Relaxed structures from a DFT study of C at the coincidence interface of Cu(111) with Ta-terminated WC-type TaN(0001)

They can include metastable forms and reference structures, such as a clean host or a free molecule. Learned potentials proposed many of the starting structures, and made any amorphous part.

A slab (CCu84N27Ta36), relaxed in r2SCAN with the first 30 atoms held:
148
Lattice="7.5849 4.3791 0 -7.5849 4.3791 0 0 0 36.35" pbc="T T F"
N 2.486 1.462 13.709
N -0.051 2.927 13.709
N 5.006 2.927 13.709
N -2.579 4.377 13.709
N 2.478 4.377 13.709
N 7.534 4.377 13.709
N -0.042 5.842 13.709
N 5.014 5.842 13.709
N 2.478 7.306 13.709
Ta -0.865 1.463 15.178
Ta -3.431 2.9 15.178
Ta 1.625 2.899 15.178
Ta -5.961 4.404 15.178
Ta -0.904 4.404 15.178
Ta 4.153 4.404 15.178
Ta -3.393 5.842 15.178
Ta 1.663 5.842 15.178
Ta -0.903 7.279 15.178
Cu -1.906 1.466 17.493
Cu 0.795 1.462 17.453
Cu -5.442 3.501 17.493
Cu -0.385 3.501 17.493
Cu 4.671 3.501 17.493
Cu -2.908 3.8 17.493
Cu 2.148 3.8 17.493
Cu -4.435 5.845 17.493
Cu -1.733 5.841 17.453
Cu 0.622 5.845 17.493
Cu 3.323 5.841 17.453
Cu -0.38 8.179 17.493
C 2.481 7.3 5.247
Ta -3.423 2.923 6.436
Ta -5.945 4.378 6.436
Ta 1.64 5.845 6.437
Ta -0.894 1.456 6.508
Ta 1.645 2.922 6.508
Ta -0.894 4.387 6.508
Ta 4.17 4.374 6.514
Ta -3.415 5.849 6.515
Ta -0.899 7.301 6.515
N 2.485 1.474 7.976
N -0.048 2.922 7.972
N 5.009 2.922 7.96
N -2.569 4.392 7.977
N 2.485 4.371 7.976
N 7.525 4.384 7.976
N -0.06 5.84 7.977
N 5.016 5.832 7.976
N 2.48 7.302 7.976
Ta -0.891 1.462 9.389
Ta -3.418 2.922 9.379
Ta 1.639 2.922 9.39
Ta -5.947 4.382 9.379
Ta -0.891 4.382 9.39
Ta 4.165 4.383 9.389
Ta -3.42 5.84 9.389
Ta 1.637 5.841 9.379
Ta -0.889 7.301 9.389
N 2.48 1.46 10.838
N -0.048 2.922 10.843
N 5.009 2.922 10.839
N -2.578 4.38 10.838
N 2.48 4.384 10.838
N 7.539 4.381 10.838
N -0.045 5.842 10.838
N 5.008 5.843 10.838
N 2.481 7.301 10.833
Ta -0.891 1.462 12.284
Ta -3.419 2.922 12.281
Ta 1.638 2.922 12.284
Ta -5.947 4.381 12.281
Ta -0.89 4.381 12.284
Ta 4.166 4.381 12.284
Ta -3.419 5.841 12.284
Ta 1.638 5.842 12.281
Ta -0.89 7.301 12.284
Cu -0.484 0.768 19.571
Cu -4.223 2.914 19.571
Cu -1.734 2.92 19.564
Cu 0.834 2.914 19.571
Cu 3.323 2.921 19.564
Cu -5.551 5.079 19.571
Cu -3.013 5.147 19.571
Cu -0.494 5.079 19.571
Cu 2.044 5.147 19.571
Cu 4.562 5.079 19.571
Cu -1.694 7.293 19.571
Cu 0.794 7.3 19.564
Cu -2.995 2.182 21.637
Cu -0.468 2.195 21.637
Cu 2.061 2.182 21.637
Cu -6.801 4.376 21.637
Cu -4.265 4.379 21.633
Cu -1.744 4.376 21.637
Cu 0.792 4.379 21.633
Cu 3.312 4.376 21.637
Cu 5.849 4.379 21.633
Cu -2.996 6.574 21.637
Cu -0.467 6.561 21.637
Cu 2.06 6.574 21.637
Cu -1.736 1.456 23.701
Cu 0.791 1.456 23.7
Cu -5.53 3.648 23.702
Cu -3.003 3.645 23.702
Cu -0.473 3.648 23.702
Cu 2.054 3.645 23.702
Cu 4.583 3.648 23.702
Cu -4.264 5.835 23.701
Cu -1.737 5.836 23.7
Cu 0.792 5.835 23.701
Cu 3.319 5.836 23.7
Cu -0.474 8.025 23.702
Cu -0.473 0.726 25.766
Cu -4.266 2.915 25.767
Cu -1.737 2.915 25.766
Cu 0.791 2.916 25.767
Cu 3.32 2.915 25.766
Cu -5.53 5.105 25.766
Cu -3.001 5.105 25.766
Cu -0.473 5.105 25.766
Cu 2.056 5.105 25.766
Cu 4.583 5.105 25.766
Cu -1.737 7.295 25.767
Cu 0.791 7.294 25.766
Cu -2.999 2.186 27.826
Cu -0.47 2.186 27.826
Cu 2.057 2.186 27.826
Cu -6.792 4.375 27.825
Cu -4.263 4.376 27.825
Cu -1.735 4.375 27.825
Cu 0.793 4.376 27.825
Cu 3.322 4.375 27.825
Cu 5.85 4.376 27.825
Cu -2.999 6.565 27.826
Cu -0.471 6.565 27.826
Cu 2.058 6.565 27.826
Cu -1.737 1.455 29.866
Cu 0.792 1.455 29.867
Cu -5.529 3.645 29.866
Cu -3.001 3.645 29.866
Cu -0.472 3.645 29.866
Cu 2.055 3.644 29.866
Cu 4.584 3.645 29.866
Cu -4.265 5.834 29.866
Cu -1.736 5.834 29.867
Cu 0.792 5.834 29.866
Cu 3.32 5.834 29.867
Cu -0.473 8.024 29.866

A slab (CCu84N27Ta36), relaxed in r2SCAN with the first 30 atoms held:
148
Lattice="7.5849 4.3791 0 -7.5849 4.3791 0 0 0 36.35" pbc="T T F"
N 2.486 1.462 13.709
N -0.051 2.927 13.709
N 5.006 2.927 13.709
N -2.579 4.377 13.709
N 2.478 4.377 13.709
N 7.534 4.377 13.709
N -0.042 5.842 13.709
N 5.014 5.842 13.709
N 2.478 7.306 13.709
Ta -0.865 1.463 15.178
Ta -3.431 2.9 15.178
Ta 1.625 2.899 15.178
Ta -5.961 4.404 15.178
Ta -0.904 4.404 15.178
Ta 4.153 4.404 15.178
Ta -3.393 5.842 15.178
Ta 1.663 5.842 15.178
Ta -0.903 7.279 15.178
Cu -1.906 1.466 17.493
Cu 0.795 1.462 17.453
Cu -5.442 3.501 17.493
Cu -0.385 3.501 17.493
Cu 4.671 3.501 17.493
Cu -2.908 3.8 17.493
Cu 2.148 3.8 17.493
Cu -4.435 5.845 17.493
Cu -1.733 5.841 17.453
Cu 0.622 5.845 17.493
Cu 3.323 5.841 17.453
Cu -0.38 8.179 17.493
C -4.262 4.383 5.342
Ta -3.396 2.883 6.443
Ta -5.993 4.381 6.443
Ta -3.395 5.881 6.443
Ta -0.889 1.465 6.507
Ta 1.61 2.97 6.525
Ta -0.835 4.382 6.525
Ta 4.163 4.382 6.507
Ta 1.61 5.793 6.525
Ta -0.889 7.299 6.508
N 2.477 1.468 7.944
N -2.569 4.382 7.945
N 2.477 7.295 7.945
N -0.046 2.925 7.984
N 5.022 2.946 7.966
N 2.477 4.382 7.984
N 7.51 4.382 7.966
N -0.046 5.839 7.984
N 5.022 5.818 7.966
Ta -0.89 1.464 9.394
Ta -3.419 2.922 9.371
Ta 1.641 2.917 9.398
Ta -5.947 4.382 9.371
Ta -0.896 4.382 9.398
Ta 4.164 4.382 9.394
Ta -3.419 5.842 9.371
Ta 1.641 5.847 9.398
Ta -0.89 7.3 9.394
N 2.483 1.458 10.828
N -0.048 2.922 10.842
N 5.008 2.921 10.832
N -2.581 4.382 10.828
N 2.48 4.381 10.842
N 7.539 4.381 10.832
N -0.047 5.841 10.842
N 5.008 5.843 10.832
N 2.483 7.305 10.828
Ta -0.891 1.462 12.286
Ta -3.419 2.923 12.28
Ta 1.638 2.922 12.287
Ta -5.946 4.381 12.28
Ta -0.891 4.381 12.287
Ta 4.167 4.381 12.286
Ta -3.42 5.841 12.28
Ta 1.638 5.842 12.287
Ta -0.89 7.302 12.286
Cu -0.482 0.77 19.571
Cu -4.22 2.916 19.571
Cu -1.732 2.922 19.563
Cu 0.836 2.916 19.571
Cu 3.324 2.922 19.563
Cu -5.549 5.08 19.571
Cu -3.011 5.149 19.57
Cu -0.492 5.081 19.571
Cu 2.046 5.149 19.571
Cu 4.564 5.08 19.571
Cu -1.692 7.295 19.571
Cu 0.796 7.302 19.563
Cu -2.992 2.185 21.637
Cu -0.464 2.199 21.636
Cu 2.065 2.185 21.637
Cu -6.797 4.379 21.637
Cu -4.261 4.382 21.632
Cu -1.741 4.379 21.637
Cu 0.796 4.382 21.632
Cu 3.316 4.379 21.637
Cu 5.852 4.382 21.632
Cu -2.993 6.578 21.636
Cu -0.463 6.565 21.637
Cu 2.064 6.578 21.636
Cu -1.731 1.461 23.701
Cu 0.796 1.462 23.7
Cu -5.525 3.653 23.702
Cu -2.998 3.65 23.701
Cu -0.468 3.653 23.702
Cu 2.059 3.651 23.701
Cu 4.589 3.653 23.702
Cu -4.259 5.84 23.701
Cu -1.732 5.841 23.7
Cu 0.798 5.84 23.701
Cu 3.325 5.841 23.7
Cu -0.469 8.03 23.701
Cu -0.466 0.732 25.766
Cu -4.259 2.922 25.766
Cu -1.731 2.922 25.765
Cu 0.797 2.922 25.766
Cu 3.326 2.922 25.765
Cu -5.523 5.112 25.766
Cu -2.995 5.112 25.766
Cu -0.467 5.112 25.766
Cu 2.062 5.112 25.766
Cu 4.59 5.112 25.766
Cu -1.731 7.301 25.766
Cu 0.798 7.301 25.765
Cu -2.992 2.194 27.825
Cu -0.463 2.194 27.825
Cu 2.065 2.194 27.825
Cu -6.784 4.383 27.825
Cu -4.256 4.384 27.825
Cu -1.727 4.383 27.825
Cu 0.801 4.384 27.825
Cu 3.329 4.383 27.825
Cu 5.857 4.384 27.825
Cu -2.991 6.573 27.825
Cu -0.464 6.573 27.825
Cu 2.065 6.573 27.825
Cu -1.728 1.463 29.866
Cu 0.8 1.463 29.867
Cu -5.52 3.653 29.866
Cu -2.993 3.653 29.866
Cu -0.464 3.653 29.866
Cu 2.064 3.653 29.866
Cu 4.593 3.653 29.866
Cu -4.256 5.843 29.866
Cu -1.728 5.842 29.867
Cu 0.8 5.843 29.866
Cu 3.329 5.842 29.867
Cu -0.465 8.032 29.866

A slab (CCu84N27Ta36), relaxed in r2SCAN with the first 30 atoms held:
148
Lattice="7.5849 4.3791 0 -7.5849 4.3791 0 0 0 36.35" pbc="T T F"
N 2.486 1.462 13.709
N -0.051 2.927 13.709
N 5.006 2.927 13.709
N -2.579 4.377 13.709
N 2.478 4.377 13.709
N 7.534 4.377 13.709
N -0.042 5.842 13.709
N 5.014 5.842 13.709
N 2.478 7.306 13.709
Ta -0.865 1.463 15.178
Ta -3.431 2.9 15.178
Ta 1.625 2.899 15.178
Ta -5.961 4.404 15.178
Ta -0.904 4.404 15.178
Ta 4.153 4.404 15.178
Ta -3.393 5.842 15.178
Ta 1.663 5.842 15.178
Ta -0.903 7.279 15.178
Cu -1.906 1.466 17.493
Cu 0.795 1.462 17.453
Cu -5.442 3.501 17.493
Cu -0.385 3.501 17.493
Cu 4.671 3.501 17.493
Cu -2.908 3.8 17.493
Cu 2.148 3.8 17.493
Cu -4.435 5.845 17.493
Cu -1.733 5.841 17.453
Cu 0.622 5.845 17.493
Cu 3.323 5.841 17.453
Cu -0.38 8.179 17.493
Ta -0.264 1.614 4.929
C 5.731 5.12 5.593
Ta -3.217 2.709 6.5
Ta 1.568 2.909 6.543
Ta -0.801 4.339 6.508
Ta 4.093 4.301 6.532
Ta -5.962 4.388 6.498
Ta -3.386 5.796 6.512
Ta 1.639 5.867 6.518
Ta -0.855 7.535 6.473
N 2.493 1.447 7.982
N 5.006 2.913 7.972
N -0.007 3.001 8.047
N -2.557 4.358 7.963
N 2.459 4.395 8.009
N -0.037 5.858 7.952
N 2.495 7.281 7.96
N -0.004 8.704 8.034
N 4.922 5.833 8.076
Ta -0.892 1.465 9.309
Ta -3.427 2.919 9.391
Ta 1.635 2.925 9.4
Ta -5.944 4.374 9.386
Ta -0.884 4.392 9.387
Ta 4.156 4.382 9.405
Ta -3.416 5.835 9.389
Ta 1.638 5.847 9.396
Ta -0.883 7.3 9.378
N -0.053 2.919 10.836
N 5.011 2.918 10.849
N -2.577 4.382 10.849
N 7.535 4.385 10.831
N -0.049 5.846 10.844
N 5.012 5.843 10.839
N 2.48 7.301 10.847
N 2.484 1.46 10.851
N 2.478 4.383 10.854
Ta -0.891 1.462 12.265
Ta -3.417 2.922 12.283
Ta 1.637 2.921 12.285
Ta -5.948 4.381 12.282
Ta -0.89 4.381 12.282
Ta 4.168 4.381 12.286
Ta -3.419 5.841 12.285
Ta 1.637 5.842 12.286
Ta -0.89 7.303 12.28
Cu -0.477 0.782 19.57
Cu -4.216 2.928 19.571
Cu -1.727 2.934 19.564
Cu 0.841 2.928 19.571
Cu 3.329 2.934 19.564
Cu -5.544 5.092 19.573
Cu -0.488 5.092 19.573
Cu 4.569 5.092 19.573
Cu -3.006 5.161 19.57
Cu 2.051 5.161 19.57
Cu -1.688 7.307 19.571
Cu 0.801 7.313 19.564
Cu -2.983 2.207 21.637
Cu -0.456 2.22 21.636
Cu 2.073 2.207 21.637
Cu -6.789 4.4 21.638
Cu -4.252 4.404 21.633
Cu -1.733 4.401 21.638
Cu 0.804 4.404 21.633
Cu 3.324 4.4 21.638
Cu 5.861 4.404 21.633
Cu -2.984 6.599 21.636
Cu -0.455 6.586 21.637
Cu 2.072 6.599 21.636
Cu -1.719 1.49 23.701
Cu 0.808 1.491 23.7
Cu -5.513 3.682 23.702
Cu -2.986 3.679 23.702
Cu -0.457 3.682 23.702
Cu 2.071 3.679 23.702
Cu 4.6 3.682 23.702
Cu -4.247 5.869 23.701
Cu -1.721 5.87 23.7
Cu 0.809 5.87 23.701
Cu 3.336 5.87 23.7
Cu -0.458 8.059 23.702
Cu -0.453 0.767 25.766
Cu -4.246 2.957 25.767
Cu -1.717 2.956 25.766
Cu 0.811 2.957 25.767
Cu 3.34 2.956 25.766
Cu -5.51 5.147 25.766
Cu -2.981 5.146 25.766
Cu -0.453 5.146 25.766
Cu 2.076 5.146 25.766
Cu 4.604 5.146 25.766
Cu -1.717 7.336 25.767
Cu 0.811 7.336 25.766
Cu -2.977 2.232 27.826
Cu -0.448 2.231 27.826
Cu 2.079 2.232 27.826
Cu -6.769 4.421 27.825
Cu -4.241 4.422 27.825
Cu -1.713 4.421 27.825
Cu 0.816 4.422 27.825
Cu 3.344 4.421 27.825
Cu 5.872 4.421 27.825
Cu -2.977 6.61 27.826
Cu -0.449 6.611 27.826
Cu 2.08 6.61 27.826
Cu -1.713 1.503 29.866
Cu 0.816 1.502 29.867
Cu -5.505 3.692 29.866
Cu -2.977 3.692 29.866
Cu -0.449 3.692 29.866
Cu 2.079 3.692 29.866
Cu 4.608 3.692 29.866
Cu -4.241 5.882 29.866
Cu -1.713 5.882 29.867
Cu 0.816 5.882 29.866
Cu 3.344 5.881 29.867
Cu -0.449 8.071 29.866

A slab (Cu84N27Ta36), relaxed in r2SCAN with the first 30 atoms held:
147
Lattice="7.5849 4.3791 0 -7.5849 4.3791 0 0 0 36.35" pbc="T T F"
N 2.486 1.462 13.709
N -0.051 2.927 13.709
N 5.006 2.927 13.709
N -2.579 4.377 13.709
N 2.478 4.377 13.709
N 7.534 4.377 13.709
N -0.042 5.842 13.709
N 5.014 5.842 13.709
N 2.478 7.306 13.709
Ta -0.865 1.463 15.178
Ta -3.431 2.9 15.178
Ta 1.625 2.899 15.178
Ta -5.961 4.404 15.178
Ta -0.904 4.404 15.178
Ta 4.153 4.404 15.178
Ta -3.393 5.842 15.178
Ta 1.663 5.842 15.178
Ta -0.903 7.279 15.178
Cu -1.906 1.466 17.493
Cu 0.795 1.462 17.453
Cu -5.442 3.501 17.493
Cu -0.385 3.501 17.493
Cu 4.671 3.501 17.493
Cu -2.908 3.8 17.493
Cu 2.148 3.8 17.493
Cu -4.435 5.845 17.493
Cu -1.733 5.841 17.453
Cu 0.622 5.845 17.493
Cu 3.323 5.841 17.453
Cu -0.38 8.179 17.493
Ta -0.888 1.463 5.405
Ta -3.372 2.845 6.519
Ta 1.547 2.919 6.52
Ta -0.846 4.302 6.521
Ta -6.037 4.385 6.52
Ta 4.215 4.46 6.519
Ta -3.417 5.841 6.502
Ta 1.638 5.841 6.516
Ta -0.847 7.381 6.521
N 2.481 1.462 7.978
N 5.01 2.923 7.978
N -0.004 2.997 8.049
N -2.575 4.381 7.978
N 2.479 4.385 7.966
N -0.044 5.842 7.966
N 4.923 5.842 8.048
N 2.479 7.299 7.965
N -0.004 8.687 8.049
Ta -0.89 1.462 9.317
Ta -3.425 2.922 9.392
Ta 1.641 2.928 9.392
Ta -5.944 4.376 9.392
Ta -0.886 4.387 9.393
Ta 4.16 4.383 9.392
Ta -3.419 5.842 9.386
Ta 1.638 5.842 9.391
Ta -0.886 7.296 9.392
N -0.051 2.917 10.836
N 2.48 4.383 10.847
N 7.534 4.387 10.835
N -0.046 5.842 10.847
N 5.015 5.842 10.835
N 2.48 7.3 10.847
N 2.484 1.462 10.851
N 5.007 2.92 10.851
N -2.578 4.384 10.851
Ta -0.891 1.462 12.266
Ta -3.417 2.922 12.283
Ta 1.637 2.922 12.284
Ta -5.948 4.382 12.284
Ta -0.89 4.38 12.284
Ta 4.168 4.382 12.283
Ta -3.419 5.841 12.286
Ta 1.638 5.841 12.286
Ta -0.89 7.303 12.284
Cu -0.48 0.775 19.571
Cu -4.218 2.922 19.571
Cu -1.73 2.928 19.564
Cu 0.838 2.921 19.571
Cu 3.326 2.928 19.564
Cu -5.547 5.086 19.572
Cu -0.49 5.086 19.572
Cu 4.566 5.086 19.572
Cu -3.008 5.155 19.57
Cu 2.048 5.155 19.571
Cu -1.69 7.301 19.571
Cu 0.798 7.307 19.564
Cu -2.988 2.195 21.637
Cu -0.461 2.209 21.637
Cu 2.069 2.195 21.637
Cu -6.794 4.389 21.638
Cu -4.257 4.392 21.633
Cu -1.737 4.389 21.638
Cu 0.799 4.392 21.633
Cu 3.32 4.389 21.638
Cu 5.856 4.392 21.633
Cu -2.989 6.588 21.637
Cu -0.46 6.574 21.637
Cu 2.068 6.588 21.637
Cu -1.725 1.475 23.701
Cu 0.801 1.475 23.7
Cu -5.519 3.666 23.702
Cu -2.992 3.664 23.702
Cu -0.463 3.666 23.702
Cu 2.064 3.664 23.702
Cu 4.594 3.666 23.702
Cu -4.254 5.854 23.701
Cu -1.727 5.854 23.7
Cu 0.803 5.854 23.701
Cu 3.33 5.854 23.7
Cu -0.464 8.043 23.702
Cu -0.46 0.749 25.767
Cu -4.253 2.939 25.767
Cu -1.724 2.939 25.766
Cu 0.804 2.939 25.767
Cu 3.332 2.939 25.766
Cu -5.517 5.129 25.767
Cu -2.988 5.128 25.767
Cu -0.46 5.129 25.767
Cu 2.068 5.128 25.767
Cu 4.596 5.129 25.767
Cu -1.724 7.318 25.767
Cu 0.804 7.318 25.766
Cu -2.984 2.213 27.826
Cu -0.456 2.213 27.826
Cu 2.072 2.213 27.826
Cu -6.777 4.402 27.826
Cu -4.248 4.403 27.825
Cu -1.72 4.402 27.826
Cu 0.808 4.403 27.825
Cu 3.337 4.402 27.826
Cu 5.865 4.403 27.825
Cu -2.984 6.592 27.826
Cu -0.456 6.592 27.826
Cu 2.073 6.592 27.826
Cu -1.72 1.484 29.867
Cu 0.808 1.484 29.868
Cu -5.512 3.674 29.867
Cu -2.985 3.674 29.867
Cu -0.456 3.674 29.867
Cu 2.072 3.674 29.867
Cu 4.601 3.674 29.867
Cu -4.248 5.863 29.867
Cu -1.72 5.863 29.868
Cu 0.808 5.863 29.867
Cu 3.337 5.863 29.868
Cu -0.456 8.053 29.867

A slab (CCu84N27Ta36), relaxed in r2SCAN with the first 30 atoms held:
148
Lattice="7.5849 4.3791 0 -7.5849 4.3791 0 0 0 36.35" pbc="T T F"
N 2.486 1.462 13.709
N -0.051 2.927 13.709
N 5.006 2.927 13.709
N -2.579 4.377 13.709
N 2.478 4.377 13.709
N 7.534 4.377 13.709
N -0.042 5.842 13.709
N 5.014 5.842 13.709
N 2.478 7.306 13.709
Ta -0.865 1.463 15.178
Ta -3.431 2.9 15.178
Ta 1.625 2.899 15.178
Ta -5.961 4.404 15.178
Ta -0.904 4.404 15.178
Ta 4.153 4.404 15.178
Ta -3.393 5.842 15.178
Ta 1.663 5.842 15.178
Ta -0.903 7.279 15.178
Cu -1.906 1.466 17.493
Cu 0.795 1.462 17.453
Cu -5.442 3.501 17.493
Cu -0.385 3.501 17.493
Cu 4.671 3.501 17.493
Cu -2.908 3.8 17.493
Cu 2.148 3.8 17.493
Cu -4.435 5.845 17.493
Cu -1.733 5.841 17.453
Cu 0.622 5.845 17.493
Cu 3.323 5.841 17.453
Cu -0.38 8.179 17.493
Ta -0.89 1.462 6.5
Ta -3.419 2.922 6.5
Ta 1.638 2.922 6.5
Ta -5.947 4.382 6.5
Ta -0.89 4.382 6.5
Ta 4.166 4.382 6.5
Ta -3.419 5.841 6.5
Ta 1.638 5.841 6.5
Ta -0.89 7.301 6.5
N 2.481 1.462 7.971
N -0.048 2.922 7.971
N 5.009 2.922 7.971
N -2.576 4.382 7.971
N 2.48 4.382 7.971
N 7.537 4.382 7.971
N -0.048 5.842 7.971
N 5.009 5.842 7.971
N 2.48 7.301 7.971
Ta -0.89 1.462 9.386
Ta -3.419 2.922 9.386
Ta 1.638 2.922 9.386
Ta -5.947 4.382 9.386
Ta -0.89 4.382 9.386
Ta 4.166 4.382 9.386
Ta -3.419 5.841 9.386
Ta 1.638 5.841 9.386
Ta -0.89 7.301 9.386
N 2.481 1.462 10.837
N -0.048 2.922 10.837
N 5.009 2.922 10.837
N -2.576 4.382 10.837
N 2.48 4.382 10.837
N 7.537 4.381 10.837
N -0.047 5.841 10.837
N 5.009 5.841 10.837
N 2.48 7.301 10.837
Ta -0.891 1.462 12.284
Ta -3.419 2.922 12.284
Ta 1.638 2.922 12.284
Ta -5.947 4.381 12.284
Ta -0.89 4.381 12.284
Ta 4.166 4.381 12.284
Ta -3.419 5.841 12.284
Ta 1.638 5.841 12.284
Ta -0.89 7.301 12.284
Cu -0.483 0.773 19.569
Cu -4.222 2.916 19.57
Cu -1.731 2.923 19.565
Cu 0.835 2.918 19.572
Cu 3.326 2.921 19.562
Cu -5.551 5.082 19.57
Cu -3.01 5.15 19.572
Cu -0.492 5.082 19.574
Cu 2.045 5.148 19.573
Cu 4.564 5.079 19.57
Cu -1.692 7.295 19.572
Cu 0.794 7.301 19.566
Cu -2.993 2.185 21.631
Cu -0.463 2.202 21.639
Cu 2.066 2.187 21.637
Cu -6.799 4.383 21.636
Cu -4.262 4.382 21.627
Cu -1.739 4.381 21.639
Cu 0.794 4.382 21.639
Cu 3.317 4.377 21.636
Cu 5.853 4.384 21.632
Cu -2.99 6.578 21.639
Cu -0.465 6.564 21.643
Cu 2.059 6.576 21.637
Cu -1.73 1.467 23.694
Cu 0.801 1.468 23.698
Cu -5.526 3.652 23.696
Cu -2.998 3.651 23.694
Cu -0.467 3.659 23.714
Cu 2.062 3.656 23.705
Cu 4.596 3.654 23.7
Cu -4.254 5.839 23.694
Cu -1.727 5.839 23.712
Cu 0.795 5.84 23.717
Cu 3.323 5.841 23.694
Cu -0.464 8.032 23.705
Cu -0.47 0.743 25.751
Cu -4.263 2.921 25.757
Cu -1.739 2.929 25.767
Cu 0.803 2.936 25.773
Cu 3.333 2.914 25.751
Cu -5.523 5.112 25.753
Cu -2.993 5.102 25.767
Cu -0.47 5.111 25.809
Cu 2.061 5.116 25.783
Cu 4.589 5.114 25.752
Cu -1.717 7.3 25.773
Cu 0.8 7.299 25.783
Cu -2.998 2.182 27.817
Cu -0.478 2.234 27.798
Cu 2.066 2.192 27.81
Cu 3.345 4.344 27.797
Cu -6.811 4.418 27.797
Cu -4.269 4.386 27.816
Cu 5.855 4.387 27.809
Cu -2.965 6.541 27.798
Cu -1.769 4.36 27.88
Cu 0.811 4.419 27.878
Cu -0.429 6.566 27.88
Cu 2.099 6.593 27.858
Cu -1.666 1.479 29.846
Cu 0.735 1.636 29.841
Cu 4.708 3.511 29.839
Cu -4.213 5.89 29.846
Cu 2.077 3.629 29.866
Cu -0.481 3.725 29.883
Cu -5.698 4.017 29.922
Cu 3.556 5.507 29.924
Cu -1.675 5.793 29.884
Cu -0.48 8.058 29.866
Cu -3.215 3.526 29.986
Cu 1.008 5.963 30.039
C 2.686 6.931 30.555

A slab (CCu83N27Ta36), relaxed in r2SCAN with the first 30 atoms held:
147
Lattice="7.5849 4.3791 0 -7.5849 4.3791 0 0 0 36.35" pbc="T T F"
N 2.486 1.462 13.709
N -0.051 2.927 13.709
N 5.006 2.927 13.709
N -2.579 4.377 13.709
N 2.478 4.377 13.709
N 7.534 4.377 13.709
N -0.042 5.842 13.709
N 5.014 5.842 13.709
N 2.478 7.306 13.709
Ta -0.865 1.463 15.178
Ta -3.431 2.9 15.178
Ta 1.625 2.899 15.178
Ta -5.961 4.404 15.178
Ta -0.904 4.404 15.178
Ta 4.153 4.404 15.178
Ta -3.393 5.842 15.178
Ta 1.663 5.842 15.178
Ta -0.903 7.279 15.178
Cu -1.906 1.466 17.493
Cu 0.795 1.462 17.453
Cu -5.442 3.501 17.493
Cu -0.385 3.501 17.493
Cu 4.671 3.501 17.493
Cu -2.908 3.8 17.493
Cu 2.148 3.8 17.493
Cu -4.435 5.845 17.493
Cu -1.733 5.841 17.453
Cu 0.622 5.845 17.493
Cu 3.323 5.841 17.453
Cu -0.38 8.179 17.493
Ta -0.891 1.462 6.5
Ta -3.419 2.922 6.5
Ta 1.638 2.922 6.5
Ta -5.947 4.382 6.5
Ta -0.89 4.382 6.5
Ta 4.166 4.382 6.5
Ta -3.419 5.841 6.5
Ta 1.638 5.841 6.5
Ta -0.89 7.301 6.5
N 2.48 1.462 7.971
N -0.048 2.922 7.971
N 5.009 2.922 7.971
N -2.576 4.382 7.971
N 2.48 4.382 7.971
N 7.537 4.382 7.971
N -0.048 5.842 7.971
N 5.009 5.841 7.971
N 2.48 7.301 7.971
Ta -0.891 1.462 9.386
Ta -3.419 2.922 9.386
Ta 1.638 2.922 9.386
Ta -5.947 4.382 9.386
Ta -0.89 4.382 9.386
Ta 4.166 4.381 9.386
Ta -3.419 5.841 9.386
Ta 1.638 5.841 9.386
Ta -0.89 7.301 9.386
N 2.481 1.462 10.837
N -0.048 2.922 10.837
N 5.009 2.922 10.837
N -2.576 4.382 10.837
N 2.48 4.381 10.837
N 7.537 4.381 10.837
N -0.048 5.841 10.837
N 5.009 5.841 10.837
N 2.48 7.301 10.837
Ta -0.891 1.462 12.284
Ta -3.419 2.922 12.284
Ta 1.638 2.922 12.284
Ta -5.947 4.381 12.284
Ta -0.89 4.381 12.284
Ta 4.166 4.381 12.284
Ta -3.419 5.841 12.284
Ta 1.638 5.841 12.284
Ta -0.89 7.301 12.284
Cu -0.483 0.769 19.572
Cu -4.224 2.913 19.573
Cu -1.733 2.919 19.562
Cu 0.834 2.916 19.572
Cu 3.322 2.92 19.564
Cu -5.55 5.078 19.571
Cu -3.013 5.145 19.57
Cu -0.495 5.079 19.573
Cu 2.042 5.148 19.572
Cu 4.563 5.078 19.57
Cu -1.694 7.293 19.569
Cu 0.794 7.3 19.562
Cu -2.993 2.181 21.633
Cu -0.465 2.198 21.638
Cu 2.062 2.181 21.637
Cu -6.797 4.378 21.639
Cu -4.264 4.375 21.634
Cu -1.743 4.372 21.638
Cu 0.79 4.38 21.637
Cu 3.312 4.378 21.633
Cu 5.852 4.379 21.629
Cu -2.995 6.571 21.631
Cu -0.467 6.563 21.636
Cu 2.056 6.577 21.64
Cu -1.726 1.461 23.692
Cu 0.799 1.462 23.709
Cu -2.999 3.64 23.703
Cu 2.054 3.65 23.694
Cu 4.589 3.648 23.685
Cu -5.527 3.652 23.714
Cu -0.469 3.65 23.716
Cu -4.259 5.829 23.694
Cu -1.733 5.833 23.696
Cu 0.788 5.843 23.706
Cu 3.32 5.842 23.692
Cu -0.467 8.031 23.7
Cu 3.321 2.902 25.728
Cu 4.588 5.111 25.737
Cu -0.468 0.732 25.764
Cu -4.269 2.919 25.78
Cu -1.739 2.907 25.771
Cu 0.797 2.921 25.789
Cu -5.524 5.123 25.794
Cu -2.997 5.092 25.762
Cu -0.471 5.102 25.787
Cu 2.049 5.113 25.752
Cu -1.731 7.294 25.75
Cu 0.792 7.302 25.774
Cu 3.341 4.348 27.728
Cu -3.028 2.154 27.84
Cu -0.478 2.187 27.828
Cu -6.773 4.394 27.826
Cu -1.743 4.353 27.831
Cu 5.869 4.37 27.806
Cu -2.979 6.54 27.785
Cu -0.477 6.563 27.83
Cu 2.042 6.559 27.831
Cu 2.051 2.253 27.908
Cu -4.266 4.381 27.85
Cu 0.798 4.382 27.886
C 2.886 3.397 29.415
Cu 3.171 5.522 29.83
Cu -1.753 1.428 29.867
Cu 0.756 1.419 29.872
Cu -5.505 3.586 29.874
Cu -3.053 3.584 29.879
Cu -0.539 3.614 29.862
Cu 4.724 3.591 29.895
Cu -1.75 5.776 29.88
Cu 0.715 5.845 29.876
Cu -4.292 5.878 29.899
Cu -0.434 8.015 29.879
